Relaxed structures: Fm-3m Co2FeSi(100) on C2/m Al2O3(100)

2 cells of Co2FeSi(100) on 2 of Al2O3(100), with [010] along [001]; the film is strained by +3.9% and +0.4% in the plane and −2.4% along its normal. The learned potential PET-MAD placed the film on the substrate, for up to three pairs of terminations. DFT then relaxed up to 6 Å on each side of the interface, with the rest of the substrate held and the rest of the film rigid, and the same atoms of each slab alone.

The strained slab of Fm-3m Co2FeSi(100) alone (20 Co, 10 Fe and 10 Si atoms), relaxed in r2SCAN+rVV10:
40
Lattice="0 5.6097 0 -5.8057 0 0 0 0 25.6" pbc="T T F"
Co -5.801 2.799 6.776
Co -2.897 2.799 6.776
Co -5.8 5.604 6.776
Co -2.899 5.604 6.776
Fe -4.349 1.397 7.971
Si -1.446 1.396 7.976
Si -4.349 4.201 7.976
Fe -1.446 4.202 7.971
Co -5.801 2.799 9.431
Co -2.898 2.799 9.431
Co -5.8 5.604 9.431
Co -2.898 5.604 9.431
Si -4.349 1.397 10.724
Fe -1.447 1.397 10.728
Fe -4.349 4.202 10.728
Si -1.446 4.202 10.724
Co -5.801 2.799 12.118
Co -2.898 2.799 12.118
Co -5.801 5.604 12.118
Co -2.898 5.604 12.118
Fe -4.349 1.397 13.482
Si -1.446 1.397 13.482
Si -4.349 4.202 13.482
Fe -1.446 4.202 13.482
Co -5.801 2.799 14.845
Co -2.898 2.799 14.845
Co -5.801 5.604 14.845
Co -2.898 5.604 14.845
Si -4.349 1.397 16.209
Fe -1.446 1.397 16.209
Fe -4.349 4.202 16.209
Si -1.446 4.202 16.209
Co -5.801 2.799 17.573
Co -2.898 2.799 17.573
Co -5.801 5.604 17.573
Co -2.898 5.604 17.573
Fe -4.349 1.397 18.937
Si -1.446 1.397 18.937
Si -4.349 4.202 18.937
Fe -1.446 4.202 18.937

The interface (32 Al, 20 Co, 10 Fe, 48 O and 10 Si atoms), relaxed in r2SCAN+rVV10:
120
Lattice="0 5.6097 0 -5.8057 0 0 0 0 50.4" pbc="T T F"
O -4.354 1.139 7.439
O -1.451 1.139 7.439
O -4.355 4.311 7.464
O -1.452 4.311 7.464
Al -2.902 5.534 7.698
Al 0 5.534 7.698
Al -4.354 2.719 8.278
Al -1.451 2.719 8.278
O -5.805 2.703 9.293
O -2.902 2.703 9.293
O -5.805 5.559 9.517
O -2.902 5.559 9.517
Al -4.354 5.522 10.483
Al -1.451 5.522 10.483
Al -5.805 2.798 11.175
Al -2.902 2.798 11.175
O -4.354 3.965 11.267
O -1.451 3.965 11.267
O -4.353 1.454 11.373
O -1.451 1.454 11.373
O -2.903 2.636 13.12
O 0 2.636 13.12
O -2.903 0.106 13.249
O 0 0.106 13.249
Al -4.354 1.284 13.29
Al -1.451 1.284 13.29
Al -2.903 4.162 14.059
Al 0 4.162 14.059
O -4.354 4.113 15.04
O -1.451 4.113 15.04
O -4.354 1.406 15.149
O -1.451 1.406 15.149
Al -2.903 1.357 16.131
Al 0 1.357 16.131
Al -4.354 4.235 16.899
Al -1.451 4.235 16.899
O -2.903 5.413 16.941
O 0 5.413 16.941
O -2.903 2.883 17.069
O 0 2.883 17.069
O -4.354 4.061 18.822
O -1.451 4.061 18.822
O -4.354 1.531 18.95
O -1.451 1.531 18.95
Al -2.903 2.709 18.992
Al 0 2.709 18.992
Al -4.354 5.587 19.76
Al -1.451 5.587 19.76
O -2.903 5.538 20.742
O 0 5.538 20.742
O -2.903 2.831 20.851
O 0 2.831 20.851
Al -4.354 2.782 21.833
Al -1.451 2.782 21.833
Al -2.903 0.05 22.601
Al 0 0.05 22.601
O -4.354 1.228 22.643
O -1.451 1.228 22.643
O -4.354 4.308 22.771
O -1.451 4.308 22.771
O -5.802 5.492 24.532
O -2.903 5.484 24.531
O -2.901 2.967 24.649
O 0 2.973 24.645
Al -4.353 4.139 24.708
Al -1.45 4.141 24.708
Al -2.902 1.409 25.442
Al 0 1.422 25.444
O -4.353 1.378 26.414
O -1.452 1.378 26.414
O -4.352 4.239 26.587
O -1.452 4.239 26.587
Al -5.805 4.198 27.58
Al -2.902 4.238 27.584
O -2.905 0.226 28.337
Al -4.355 1.407 28.259
Al -1.45 1.403 28.258
O -0.002 2.588 28.3
O -5.803 0.128 28.512
O -2.901 2.685 28.49
Fe -2.915 3.034 30.75
Fe -0.009 5.372 30.752
Si -5.779 2.847 31.029
Si -2.877 5.555 31.035
Co -4.335 1.394 32.141
Co -1.432 1.399 32.14
Co -4.339 4.208 32.282
Co -1.435 4.195 32.281
Si -5.79 0.023 33.583
Fe -2.884 0.017 33.619
Fe -5.787 2.775 33.617
Si -2.887 2.771 33.583
Co -4.336 1.396 34.961
Co -1.433 1.397 34.961
Co -4.337 4.202 34.966
Co -1.434 4.201 34.966
Si -5.788 2.799 36.333
Fe -2.886 2.799 36.333
Fe -5.788 5.604 36.333
Si -2.886 5.604 36.333
Co -4.337 1.397 37.697
Co -1.434 1.397 37.697
Co -4.337 4.202 37.697
Co -1.434 4.202 37.697
Fe -5.788 2.799 39.061
Si -2.886 2.799 39.061
Si -5.788 5.604 39.061
Fe -2.886 5.604 39.061
Co -4.337 1.397 40.425
Co -1.434 1.397 40.425
Co -4.337 4.202 40.425
Co -1.434 4.202 40.425
Si -5.788 2.799 41.788
Fe -2.886 2.799 41.788
Fe -5.788 5.604 41.788
Si -2.886 5.604 41.788
Co -4.337 1.397 43.152
Co -1.434 1.397 43.152
Co -4.337 4.202 43.152
Co -1.434 4.202 43.152

The strained slab of Fm-3m Co2FeSi(100) alone (20 Co, 10 Fe and 10 Si atoms), relaxed in r2SCAN+rVV10:
40
Lattice="0 5.6097 0 -5.8057 0 0 0 0 25.6" pbc="T T F"
Fe -2.905 2.802 6.636
Fe -0.002 5.607 6.636
Si -0.002 2.802 6.699
Si -2.905 5.607 6.699
Co -4.357 1.4 7.998
Co -1.454 1.4 7.998
Co -4.357 4.205 7.998
Co -1.454 4.205 7.998
Si -2.905 2.802 9.392
Fe -0.002 2.802 9.384
Fe -2.905 5.607 9.384
Si -0.002 5.607 9.392
Co -4.357 1.4 10.748
Co -1.454 1.4 10.748
Co -4.357 4.205 10.748
Co -1.454 4.205 10.748
Fe -2.905 2.802 12.118
Si -0.002 2.802 12.118
Si -2.905 5.607 12.118
Fe -0.002 5.607 12.118
Co -4.357 1.4 13.482
Co -1.454 1.4 13.482
Co -4.357 4.205 13.482
Co -1.454 4.205 13.482
Si -2.905 2.802 14.845
Fe -0.002 2.802 14.845
Fe -2.905 5.607 14.845
Si -0.002 5.607 14.845
Co -4.357 1.4 16.209
Co -1.454 1.4 16.209
Co -4.357 4.205 16.209
Co -1.454 4.205 16.209
Fe -2.905 2.802 17.573
Si -0.002 2.802 17.573
Si -2.905 5.607 17.573
Fe -0.002 5.607 17.573
Co -4.357 1.4 18.937
Co -1.454 1.4 18.937
Co -4.357 4.205 18.937
Co -1.454 4.205 18.937
